Relaxed structures from a DFT study of these cases:
- bulk wurtzite AlN; stress-free
- bulk CsCl-type CoAl; stress-free
- a shorted capacitor of wurtzite AlN (0001) between Al-ended CoAl(001) electrodes; 8 cation planes thick, CsCl-type CoAl strained to fit the film, abrupt single-domain model

They can include metastable forms, forms that only their symmetry keeps from distorting, and reference structures, such as a clean host or a free molecule. Many lattices were held, and may come from another functional. Learned potentials proposed many of the starting structures, and made any amorphous part.

A periodic stack of film and electrode (88 Al, 24 Co and 56 N atoms), relaxed in r2SCAN+rVV10 with its third lattice vector free:
168
Lattice="0 5.3705 0 -10.8524 2.6853 0 -3.1168 0.1631 31.5687" pbc="T T T"
N -7.749 2.675 1.831
N -4.646 2.674 1.832
N -6.198 5.347 1.843
N -10.858 2.667 1.874
N -1.536 2.666 1.875
N -9.289 5.351 1.866
N -3.107 5.351 1.867
Al -6.197 3.564 2.449
Al -1.555 0.875 2.47
Al -9.3 3.563 2.459
Al -3.094 3.561 2.46
Al -10.84 6.246 2.47
Al -7.741 6.249 2.451
Al -4.654 6.249 2.451
N -9.296 3.559 4.346
N -6.198 3.561 4.337
N -3.099 3.559 4.346
N -7.745 6.25 4.339
N -4.651 6.25 4.339
N -1.549 0.875 4.354
N -10.846 6.246 4.354
Al -9.295 5.351 4.949
Al -6.198 5.352 4.945
Al -3.101 5.351 4.948
Al -10.848 2.666 4.953
Al -7.746 2.666 4.95
Al -4.649 2.666 4.95
Al -1.547 2.666 4.953
N -10.849 2.665 6.838
N -7.748 2.664 6.835
N -4.649 2.665 6.836
N -1.548 2.665 6.838
N -9.297 5.349 6.835
N -6.199 5.349 6.832
N -3.101 5.35 6.835
Al -1.549 0.874 7.439
Al -9.299 3.559 7.439
Al -6.199 3.559 7.44
Al -3.099 3.56 7.44
Al -10.849 6.244 7.439
Al -7.747 6.244 7.439
Al -4.65 6.245 7.439
N -1.549 0.872 9.325
N -9.3 3.558 9.325
N -6.2 3.558 9.326
N -3.099 3.558 9.326
N -10.85 6.242 9.326
N -7.75 6.243 9.326
N -4.65 6.243 9.325
Al -10.851 2.663 9.929
Al -7.75 2.663 9.931
Al -4.649 2.663 9.93
Al -1.548 2.662 9.93
Al -9.3 5.347 9.93
Al -6.2 5.348 9.931
Al -3.099 5.349 9.93
N -10.849 2.665 11.815
N -7.749 2.664 11.816
N -4.648 2.663 11.816
N -1.548 2.662 11.817
N -9.299 5.347 11.817
N -6.199 5.347 11.817
N -3.097 5.349 11.816
Al -1.547 0.872 12.422
Al -9.299 3.557 12.422
Al -6.199 3.556 12.421
Al -3.098 3.559 12.419
Al -10.85 6.246 12.417
Al -7.749 6.244 12.419
Al -4.648 6.243 12.419
N -1.547 0.871 14.31
N -9.298 3.555 14.311
N -6.197 3.556 14.309
N -3.096 3.559 14.305
N -10.848 6.247 14.302
N -7.748 6.247 14.303
N -4.648 6.244 14.305
Al -10.85 2.662 14.919
Al -7.746 2.663 14.919
Al -4.643 2.663 14.912
Al -1.543 2.665 14.906
Al -6.201 5.35 14.907
Al -3.1 5.349 14.914
Al -9.298 5.35 14.903
N -10.853 2.666 16.819
N -7.742 2.666 16.818
N -4.635 2.666 16.802
N -12.389 5.353 16.787
N -9.299 5.353 16.78
N -6.208 5.352 16.788
N -3.109 5.352 16.805
Al -4.665 0.877 17.432
Al -12.412 3.578 17.43
Al -9.298 3.584 17.428
Al -6.184 3.575 17.429
Al -3.081 3.56 17.43
Al -10.841 6.233 17.437
Al -7.756 6.234 17.436
Al -5.235 1.111 20.11
Al -2.515 1.13 20.1
Al -10.668 3.832 20.095
Al -7.982 3.83 20.095
Al -5.281 3.813 20.099
Al -2.562 3.792 20.112
Al -10.688 6.466 20.122
Al -7.964 6.467 20.12
Co -9.325 2.456 21.625
Co -6.617 2.456 21.625
Co -3.907 2.459 21.637
Co -3.892 5.144 21.634
Co -12.032 7.826 21.626
Co -12.043 5.147 21.654
Co -6.605 5.148 21.65
Co -9.325 5.15 21.662
Al -5.252 1.118 23.106
Al -2.546 1.116 23.103
Al -10.684 3.8 23.103
Al -7.965 3.801 23.103
Al -5.253 3.802 23.103
Al -2.546 3.805 23.106
Al -10.685 6.491 23.108
Al -7.964 6.49 23.107
Co -9.324 2.462 24.596
Co -6.602 2.463 24.607
Co -3.901 2.461 24.615
Co -12.052 5.145 24.606
Co -9.324 5.146 24.598
Co -6.599 5.144 24.609
Co -3.897 5.146 24.616
Co -12.048 7.834 24.606
Al -10.684 3.803 26.044
Al -7.966 3.805 26.046
Al -10.693 6.487 26.022
Al -7.956 6.488 26.025
Al -5.243 1.118 26.067
Al -13.395 3.803 26.077
Al -5.256 3.803 26.078
Al -13.406 6.489 26.065
Co -9.325 2.417 27.514
Co -9.326 5.189 27.52
Co -6.62 2.437 27.564
Co -3.902 2.46 27.595
Co -3.894 5.144 27.595
Co -12.038 5.169 27.564
Co -6.614 5.168 27.566
Co -12.03 7.806 27.562
Al -10.589 3.81 28.882
Al -8.069 3.811 28.889
Al -5.109 1.114 29.04
Al -13.208 3.805 29.019
Al -5.443 3.805 29.02
Al -13.538 6.486 29.041
Al -10.729 6.482 29.01
Al -7.916 6.482 29.012
N -9.314 3.731 30.814
N -12.481 3.731 30.91
N -6.149 3.73 30.914
N -10.852 6.405 30.937
N -7.781 6.405 30.938
N -4.713 1.044 30.955
N -3.067 3.729 30.956
Al -10.886 2.817 31.513
Al -7.743 2.818 31.514
Al -12.397 5.508 31.548
Al -9.316 5.507 31.517
Al -6.234 5.507 31.55
Al -4.627 2.818 31.562
Al -3.153 5.504 31.562
